Relaxed structures: Li(110) on VC(001) (rock salt structure)

The metal film is strained to fit the substrate, and the learned potential PET-MAD placed it. DFT then relaxed the substrate's upper half and the film's two nearest planes, with the rest of the film rigid.

The strained film alone (40 Li atoms), relaxed in r2SCAN+rVV10:
40
Lattice="-5.8524 0 0 -2.9262 -14.6311 0 0 0 26.8487" pbc="T T F"
Li -2.998 -8.903 13.943
Li -3.801 -3.013 13.919
Li -4.706 -0.084 13.968
Li -4.721 -14.59 14.148
Li -2.377 -11.819 14.095
Li -3.816 -5.991 14.14
Li -6.742 -5.742 14.115
Li -0.902 -2.78 14.112
Li -5.317 -11.621 14.158
Li -5.939 -8.654 14.277
Li -6.512 -13.528 16.344
Li -1.969 -7.662 16.345
Li -5.354 -3.91 16.319
Li -2.921 -1.804 16.324
Li -3.7 -12.754 16.409
Li -7.074 -10.592 16.394
Li -4.229 -9.811 16.373
Li -2.356 -4.711 16.373
Li -5.968 -0.988 16.395
Li -4.995 -6.855 16.468
Li -4.794 -14.583 18.834
Li -8.013 -13.12 18.834
Li -5.38 -11.657 18.834
Li -2.746 -10.194 18.834
Li -5.965 -8.731 18.834
Li -3.331 -7.268 18.834
Li -6.55 -5.805 18.834
Li -3.917 -4.341 18.834
Li -1.283 -2.878 18.834
Li -4.502 -1.415 18.834
Li -6.404 -13.852 21.29
Li -3.77 -12.389 21.29
Li -6.989 -10.925 21.29
Li -4.356 -9.462 21.29
Li -1.722 -7.999 21.29
Li -4.941 -6.536 21.29
Li -2.307 -5.073 21.29
Li -5.526 -3.61 21.29
Li -2.892 -2.147 21.29
Li -0.259 -0.684 21.29

The substrate's slab alone (40 C and 40 V atoms), relaxed in r2SCAN+rVV10:
80
Lattice="-5.8524 0 0 -2.9262 -14.6311 0 0 0 26.8487" pbc="T T F"
C -7.316 -13.168 5.5
C -4.39 -13.168 5.5
C -7.316 -10.242 5.5
C -4.39 -10.242 5.5
C -4.39 -7.316 5.5
C -1.464 -7.316 5.5
C -4.39 -4.39 5.5
C -1.464 -4.39 5.5
C -4.39 -1.464 5.5
C -1.464 -1.464 5.5
V -5.853 -11.705 5.676
V -2.927 -11.705 5.676
V -5.853 -8.779 5.676
V -2.927 -8.779 5.676
V -5.853 -5.853 5.676
V -2.927 -5.853 5.676
V -5.853 -2.926 5.676
V -2.927 -2.926 5.676
V -2.927 0 5.676
V 0 0 5.676
V -7.316 -13.168 7.617
V -4.389 -13.168 7.617
C -5.852 -11.705 7.616
C -2.926 -11.705 7.616
V -7.316 -10.242 7.617
V -4.389 -10.242 7.617
C -5.852 -8.778 7.616
C -2.926 -8.778 7.616
V -4.389 -7.316 7.617
V -1.463 -7.316 7.617
C -5.852 -5.852 7.616
C -2.926 -5.852 7.616
V -4.389 -4.389 7.617
V -1.463 -4.389 7.617
C -5.852 -2.926 7.616
C -2.926 -2.926 7.616
V -4.389 -1.463 7.617
V -1.463 -1.463 7.617
C -2.926 0 7.616
C 0 0 7.616
V -5.852 -11.704 9.633
V -2.926 -11.704 9.633
V -5.852 -8.778 9.633
V -2.926 -8.778 9.633
V -5.852 -5.852 9.633
V -2.926 -5.852 9.633
V -5.852 -2.925 9.633
V -2.926 -2.925 9.633
V -2.926 0.001 9.633
V 0.001 0.001 9.633
C -7.315 -13.167 9.718
C -4.389 -13.167 9.718
C -7.315 -10.241 9.718
C -4.389 -10.241 9.718
C -4.389 -7.315 9.718
C -1.463 -7.315 9.718
C -4.389 -4.389 9.718
C -1.463 -4.389 9.718
C -4.389 -1.462 9.718
C -1.463 -1.462 9.718
V -7.315 -13.167 11.63
V -4.389 -13.167 11.63
V -7.315 -10.241 11.63
V -4.389 -10.241 11.63
V -4.389 -7.315 11.63
V -1.463 -7.315 11.63
V -4.389 -4.388 11.63
V -1.462 -4.388 11.63
V -4.389 -1.462 11.63
V -1.462 -1.462 11.63
C -5.852 -11.704 11.798
C -2.926 -11.704 11.798
C -5.852 -8.778 11.798
C -2.926 -8.778 11.798
C -5.852 -5.852 11.798
C -2.926 -5.852 11.798
C -5.852 -2.925 11.798
C -2.926 -2.925 11.798
C -2.926 0.001 11.798
C 0.001 0.001 11.798

The strained film alone (40 Li atoms), relaxed in r2SCAN+rVV10:
40
Lattice="-5.8524 0 0 -2.9262 -14.6311 0 0 0 26.8487" pbc="T T F"
Li -4.833 -14.137 14.144
Li -8.052 -12.674 14.144
Li -5.418 -11.211 14.144
Li -2.785 -9.748 14.144
Li -6.004 -8.285 14.144
Li -3.37 -6.822 14.144
Li -6.589 -5.358 14.144
Li -3.955 -3.895 14.144
Li -1.321 -2.432 14.144
Li -4.54 -0.969 14.144
Li -6.436 -13.41 16.515
Li -3.802 -11.947 16.515
Li -7.021 -10.484 16.515
Li -4.387 -9.021 16.515
Li -1.754 -7.558 16.515
Li -4.973 -6.095 16.515
Li -2.339 -4.631 16.515
Li -5.558 -3.168 16.515
Li -2.924 -1.705 16.515
Li -0.291 -0.242 16.515
Li -4.824 -14.141 18.955
Li -8.043 -12.678 18.955
Li -5.409 -11.215 18.955
Li -2.775 -9.752 18.955
Li -5.994 -8.289 18.955
Li -3.361 -6.826 18.955
Li -6.58 -5.363 18.955
Li -3.946 -3.9 18.955
Li -1.312 -2.437 18.955
Li -4.531 -0.973 18.955
Li -6.433 -13.41 21.411
Li -3.8 -11.947 21.411
Li -7.018 -10.484 21.411
Li -4.385 -9.02 21.411
Li -1.751 -7.557 21.411
Li -4.97 -6.094 21.411
Li -2.337 -4.631 21.411
Li -5.555 -3.168 21.411
Li -2.922 -1.705 21.411
Li -0.288 -0.242 21.411
